Relaxed structures: CsTiO6I

One point defect at a time was put into CsTiO6I: O interstitial; Cs interstitial. The perfect cell has 27 atoms. Its lattice was held, and the atoms relaxed.

A neutral O interstitial in CsTiO6I (P312), 27-atom cell, relaxed in r2SCAN:
28
Lattice="5.185 0 -6.7699 2.5925 -4.4903 6.7699 -2.5925 -4.4903 -6.7699" pbc="T T T"
O 4.129 -7.258 -8.888
O -0.487 -4.464 -8.918
Cs 2.492 -4.278 -6.796
Cs 5.156 -0.166 -6.69
O 4.334 -6.497 -5.209
O -1.356 -2.879 -4.501
O 1.091 -1.824 -4.452
O 3.277 -5.959 -4.438
O 5.883 -4.335 -4.424
O 3.736 -2.73 -4.406
O 0.712 -4.502 -4.275
O 0.958 -7.307 -4.238
Ti 5.27 -6.007 -3.61
Ti 2.668 -1.505 -3.366
I 0.095 -2.993 -3.34
I 5.234 -3.008 -3.261
I 2.516 -7.518 -3.231
Ti -0.015 -5.953 -3.136
O 4.198 -7.231 -2.47
O -0.921 -1.71 -2.421
O 4.625 -4.483 -2.326
O -0.518 -4.358 -2.164
O 1.592 -2.712 -2.234
O 4.234 -1.8 -2.208
O 1.666 -6.289 -2.104
Cs 2.722 -4.396 0.061
O 5.703 -4.378 2.36
O 1.002 -1.704 2.519

A neutral O interstitial in CsTiO6I (P312), 27-atom cell, relaxed in PBEsol:
28
Lattice="5.1924 0 -6.6871 2.5962 -4.4967 6.6871 -2.5962 -4.4967 -6.6871" pbc="T T T"
O 4.263 -1.708 -9.056
O 4.136 -7.26 -8.752
O -0.484 -4.483 -8.791
Cs 2.488 -4.286 -6.724
Cs 5.168 -0.155 -6.604
O 4.356 -6.518 -5.164
O -1.367 -2.881 -4.458
O 3.312 -5.964 -4.419
O 5.885 -4.355 -4.39
O 3.734 -2.73 -4.38
O 1.1 -1.825 -4.423
O 0.947 -7.302 -4.206
O 0.708 -4.522 -4.238
Ti 5.284 -6.02 -3.556
I 0.099 -3 -3.295
Ti 2.673 -1.503 -3.344
I 2.514 -7.527 -3.187
I 5.239 -3.015 -3.221
Ti -0.018 -5.963 -3.083
O 4.211 -7.227 -2.417
O 4.632 -4.499 -2.274
O 1.607 -2.705 -2.19
O 4.224 -1.799 -2.167
O -0.511 -4.372 -2.105
O 1.647 -6.303 -2.042
Cs 2.717 -4.397 0.059
O 5.711 -4.39 2.306
O 1.013 -1.707 2.472

A neutral O interstitial in CsTiO6I (P312), 27-atom cell, relaxed in r2SCAN+D3(BJ):
28
Lattice="5.1706 0 -6.7143 2.5853 -4.4778 6.7143 -2.5853 -4.4778 -6.7143" pbc="T T T"
O 4.118 -7.246 -8.797
O -0.481 -4.452 -8.832
Cs 2.466 -4.253 -6.736
Cs 5.142 -0.189 -6.634
O 4.313 -6.479 -5.196
O -1.355 -2.879 -4.479
O 3.265 -5.939 -4.413
O 5.871 -4.32 -4.404
O 3.728 -2.721 -4.381
O 1.089 -1.821 -4.428
O 0.951 -7.286 -4.2
O 0.714 -4.495 -4.237
Ti 5.253 -5.99 -3.599
I 0.093 -2.985 -3.314
Ti 2.661 -1.5 -3.337
I 2.511 -7.496 -3.203
I 5.221 -3.001 -3.234
Ti -0.015 -5.936 -3.085
O 4.194 -7.213 -2.45
O -0.92 -1.697 -2.405
O 4.608 -4.477 -2.308
O 1.586 -2.702 -2.206
O 4.221 -1.798 -2.177
O 1.669 -6.27 -2.068
O -0.522 -4.341 -2.128
Cs 2.732 -4.372 0.062
O 5.685 -4.365 2.329
O 1.003 -1.694 2.503

A neutral Cs interstitial in CsTiO6I (P312), 27-atom cell, relaxed in r2SCAN:
{"group": "R32", "cell": {"a": 8.981, "c": 20.31}, "sites": [["Cs", "3b", 0, 0, 0.5], ["Cs", "9e", 0, 0.3921, 0.5], ["I", "9d", 0, 0.6653, 0], ["O", "18f", 0.068, 0.862, 0.7216], ["O", "18f", 0.0708, 0.8629, 0.0543], ["O", "18f", 0.0759, 0.8678, 0.3855], ["Ti", "3a", 0, 0, 0], ["Ti", "6c", 0, 0, 0.3293]]}

A neutral Cs interstitial in CsTiO6I (P312), 27-atom cell, relaxed in PBEsol:
{"group": "R32", "cell": {"a": 8.993, "c": 20.061}, "sites": [["Cs", "3a", 0, 0, 0], ["Cs", "9d", 0, 0.3873, 0], ["I", "9e", 0, 0.6655, 0.5], ["O", "18f", 0.066, 0.8615, 0.2237], ["O", "18f", 0.0703, 0.8643, 0.5553], ["O", "18f", 0.0744, 0.8694, 0.8859], ["Ti", "3b", 0, 0, 0.5], ["Ti", "6c", 0, 0, 0.1722]]}

A neutral Cs interstitial in CsTiO6I (P312), 27-atom cell, relaxed in r2SCAN+D3(BJ):
{"group": "R32", "cell": {"a": 8.956, "c": 20.143}, "sites": [["Cs", "3b", 0, 0, 0.5], ["Cs", "9e", 0, 0.39, 0.5], ["I", "9d", 0, 0.6652, 0], ["O", "18f", 0.0682, 0.862, 0.7221], ["O", "18f", 0.0714, 0.8631, 0.0547], ["O", "18f", 0.077, 0.8685, 0.3857], ["Ti", "3a", 0, 0, 0], ["Ti", "6c", 0, 0, 0.329]]}
